Relaxed surfaces of Zr3NbC (C2/m)

Miller indices refer to the conventional cell with roughly a = 10.6 Å, b = 4.7 Å, c = 8.0 Å, beta = 111.7°. A slab's termination, or an adsorbate's site, needn't be the most stable one. Unless it was free, the lattice is the bulk crystal's, which may come from another functional.

A (010) slab (10 C, 10 Nb and 30 Zr atoms), relaxed in r2SCAN:
50
Lattice="7.8532 0 0 3.8427 9.9192 0 0 0 24.535" pbc="T T F"
Nb 5.217 4 7.412
Nb 6.479 5.919 7.412
C 1.021 1.282 7.523
Zr 3.249 1.527 7.532
Zr 8.447 8.392 7.532
C 10.675 8.637 7.523
Zr 6.667 0.973 7.632
Zr 5.029 8.946 7.632
Zr 8.608 3.563 7.662
Zr 3.088 6.356 7.662
Nb 4.64 1.093 9.848
Zr 3.154 3.96 9.8
Zr 8.542 5.959 9.8
Nb 7.056 8.826 9.848
Zr 1.144 1.376 9.933
Zr 6.46 3.482 9.879
C 8.742 3.664 9.893
C 2.954 6.255 9.893
Zr 5.236 6.438 9.879
Zr 10.551 8.544 9.933
Zr 6.604 0.995 12.268
C 1.031 1.293 12.268
Zr 3.349 1.527 12.268
Zr 8.651 3.577 12.268
Nb 5.138 3.876 12.268
Nb 6.558 6.043 12.268
Zr 3.045 6.342 12.268
Zr 8.347 8.392 12.268
C 10.665 8.626 12.268
Zr 5.092 8.924 12.268
Zr 1.144 1.376 14.602
C 8.742 3.664 14.642
C 2.954 6.255 14.642
Zr 10.551 8.544 14.602
Nb 4.64 1.093 14.687
Zr 6.46 3.482 14.656
Zr 3.154 3.96 14.735
Zr 8.542 5.959 14.735
Zr 5.236 6.438 14.656
Nb 7.056 8.826 14.687
Zr 6.667 0.973 16.903
Zr 8.608 3.563 16.873
Zr 3.088 6.356 16.873
Zr 5.029 8.946 16.903
C 1.021 1.282 17.012
Zr 3.249 1.527 17.003
Zr 8.447 8.392 17.003
C 10.675 8.637 17.012
Nb 5.217 4 17.123
Nb 6.479 5.919 17.123

A (100) slab (6 C, 6 Nb and 18 Zr atoms), relaxed in r2SCAN:
30
Lattice="4.7675 0 0 0 7.8532 0 0 0 27.92" pbc="T T F"
Zr 0 4.632 7.477
C 0 6.796 7.695
Zr 2.384 6.726 7.842
Zr 0 1.168 8.062
Nb 2.384 3.155 8.108
Zr 0 6.604 10.04
Nb 2.384 4.697 10.088
C 0 1.004 10.309
Zr 2.384 1.105 10.385
Zr 0 3.289 10.388
Zr 2.384 6.443 12.473
Zr 0 0.787 12.562
C 2.384 0.904 12.684
Nb 0 5.128 12.836
Zr 2.384 3.159 12.973
Zr 2.384 0.684 14.947
Nb 0 6.568 15.084
C 2.384 2.939 15.236
Zr 0 3.056 15.358
Zr 2.384 5.253 15.447
Zr 0 0.554 17.532
Zr 2.384 2.738 17.535
C 0 2.839 17.611
Nb 2.384 6.999 17.832
Zr 0 5.092 17.881
Nb 2.384 0.688 19.812
Zr 0 2.674 19.858
Zr 2.384 4.97 20.078
C 0 4.9 20.225
Zr 0 7.063 20.443

A (110) slab (6 C, 6 Nb and 18 Zr atoms), relaxed in r2SCAN:
30
Lattice="5.8285 0 0 -2.5888 7.4142 0 0 0 26.9345" pbc="T T F"
Zr -0.046 7.149 7.853
Nb 1.275 3.484 7.962
Zr 3.843 2.685 8.28
C 4.337 0.519 8.692
Zr 2.805 5.962 8.814
Zr 0.436 1.466 9.66
C -1.107 6.856 9.698
Zr -0.198 4.726 9.871
Nb 2.405 3.74 10.662
Zr 3.318 0.358 10.809
Nb 4.696 2.948 11.77
Zr -2.007 6.451 11.919
Zr 1.504 2.015 12.821
C -0.148 7.317 12.937
Zr 0.864 5.276 13.02
Zr 4.304 0.777 13.915
C 2.727 6.15 13.997
Zr 3.665 4.038 14.114
Zr -1.242 7.015 15.016
Nb 0.472 3.105 15.164
Zr 1.85 5.695 16.125
Nb 2.764 2.313 16.273
Zr -0.462 1.327 17.064
C -2.142 6.61 17.236
Zr -1.096 4.587 17.274
Zr 2.364 0.091 18.12
C 0.832 5.534 18.242
Zr 1.326 3.368 18.654
Nb 3.894 2.568 18.973
Zr 2.626 6.318 19.082

A (001) slab (4 C, 4 Nb and 12 Zr atoms), relaxed in r2SCAN with the first 9 atoms held:
20
Lattice="4.7675 0 0 -2.3838 5.3187 0 0 0 28.5889" pbc="T T F"
Zr 2.384 1.716 11.693
C 0 1.579 11.77
C 2.384 3.74 12.744
Zr 0 3.603 12.821
Zr 0 0.467 13.766
Zr 2.384 2.716 14.823
Nb 0 5.18 15.672
Nb 0 2.621 16.165
Zr 2.384 5.085 17.015
Zr 0 0.35 7.651
Nb 2.384 2.623 8.376
Nb 2.384 0.145 8.93
Zr 0 2.602 9.729
Zr 2.384 4.84 10.73
Zr 2.384 2.007 17.983
Zr 0 4.212 19.025
C 2.384 4.054 19.175
Zr 0 0.863 19.927
C 2.384 0.926 20.082
Zr 2.384 2.826 20.95
